Relaxed surfaces of CdInAsTe (R3m)

Miller indices refer to the conventional cell with roughly a = 4.4 Å, c = 22.1 Å. A slab's termination, or an adsorbate's site, needn't be the most stable one. Unless it was free, the lattice is the bulk crystal's, which may come from another functional.

A (11-20) slab (7 As, 7 Cd, 7 In and 7 Te atoms), relaxed in r2SCAN:
28
Lattice="7.688 0 0 2.5627 7.4213 0 0 0 27.6961" pbc="T T F"
Te 5.141 6.238 6.811
As 7.786 2.809 7.068
Cd 0.298 0.276 7.581
In 5.448 3.629 7.848
Cd 6.304 7.333 9.164
In 1.191 3.404 9.396
Te 8.918 6.274 9.353
As 3.734 2.549 9.502
Te 5.083 6.226 11.537
As 7.635 2.624 11.641
Cd 10.193 7.413 11.612
In 5.061 3.348 11.692
As 3.747 2.554 13.848
In 1.21 3.394 13.848
Te 8.924 6.255 13.848
Cd 6.311 7.333 13.848
In 5.061 3.348 16.004
As 7.635 2.624 16.055
Cd 10.193 7.413 16.084
Te 5.083 6.226 16.159
As 3.734 2.549 18.194
In 1.191 3.404 18.3
Te 8.918 6.274 18.343
Cd 6.304 7.333 18.532
In 5.448 3.629 19.848
Cd 0.298 0.276 20.115
As 7.786 2.809 20.628
Te 5.141 6.238 20.885

A (01-18) slab (7 As, 7 Cd, 7 In and 7 Te atoms), relaxed in r2SCAN with the first 12 atoms held:
28
Lattice="4.4387 0 0 0 12.6551 0 0 0 28.1599" pbc="T T F"
In 0 0.132 11.698
Te 2.219 4.923 11.761
As 2.219 11.296 11.824
Cd 0 6.644 11.953
Te 0 1.809 14.015
In 2.219 9.673 13.953
As 0 8.182 14.078
Cd 2.219 3.53 14.207
In 0 6.56 16.207
As 2.219 5.069 16.332
Te 2.219 11.351 16.269
Cd 0 0.416 16.461
Te 2.219 11.158 6.92
As 2.219 4.657 7.244
Cd 0 12.562 7.758
In 0 5.878 7.961
In 2.219 3.185 9.461
Te 0 8.179 9.542
Cd 2.219 10.005 9.489
As 0 1.736 9.599
As 0 2.026 18.507
In 2.219 3.469 18.481
Te 0 8.251 18.549
Cd 2.219 10.057 18.855
In 0 0.047 20.241
Cd 0 6.149 20.315
As 2.219 11.528 21.021
Te 2.219 4.702 21.073

A (01-15) slab (5 As, 5 Cd, 5 In and 5 Te atoms), relaxed in r2SCAN with the first 8 atoms held:
20
Lattice="4.4387 0 0 2.2193 9.8041 0 0 0 27.7334" pbc="T T F"
In 4.439 0.916 11.349
As 4.439 9.298 11.814
Cd 2.219 4.8 13.009
Te 4.439 3.081 13.218
In 4.439 8.208 14.259
As 2.219 6.786 14.724
Cd 4.439 2.288 15.919
Te 2.219 0.569 16.128
Te 4.439 8.078 6.999
Cd 2.219 9.608 7.51
As 4.439 2.032 8.862
In 2.219 3.363 9.123
Cd 4.439 7.602 9.8
Te 2.219 5.835 10.291
In 2.219 5.843 17.282
As 4.439 4.383 17.472
Cd 4.439 9.456 18.976
Te 2.219 7.709 19.336
In 4.439 2.744 19.561
As 2.219 1.777 20.546

A (01-12) slab (8 As, 8 Cd, 8 In and 8 Te atoms), relaxed in r2SCAN with the first 12 atoms held:
32
Lattice="7.8513 0 0 0 8.8774 0 0 0 28.914" pbc="T T F"
As 7.847 0 11.782
Te 3.848 2.219 11.757
As 7.847 4.439 11.782
Te 3.848 6.658 11.757
In 7.741 0 14.457
In 7.741 4.439 14.457
Cd 4.112 2.219 14.56
Cd 4.112 6.658 14.56
Te 2.593 0 15.391
As 6.592 2.219 15.416
Te 2.593 4.439 15.391
As 6.592 6.658 15.416
Te 5.079 0 7.952
Cd 6.728 2.322 7.956
Te 4.95 4.439 7.95
Cd 6.728 6.556 7.956
In 2.092 0 8.117
As 1.45 2.481 8.208
As 1.45 6.396 8.208
Cd 5.37 0 10.824
In 1.14 2.23 10.827
Cd 5.367 4.439 10.751
In 1.14 6.647 10.827
In 6.412 2.022 18.016
In 6.412 6.855 18.016
Cd 3.087 0 18.166
Cd 2.655 4.439 18.243
As 5.343 4.439 18.771
As 5.374 0 19.362
Te 1.214 2.196 19.353
Te 1.214 6.682 19.353
In 7.502 4.439 20.274
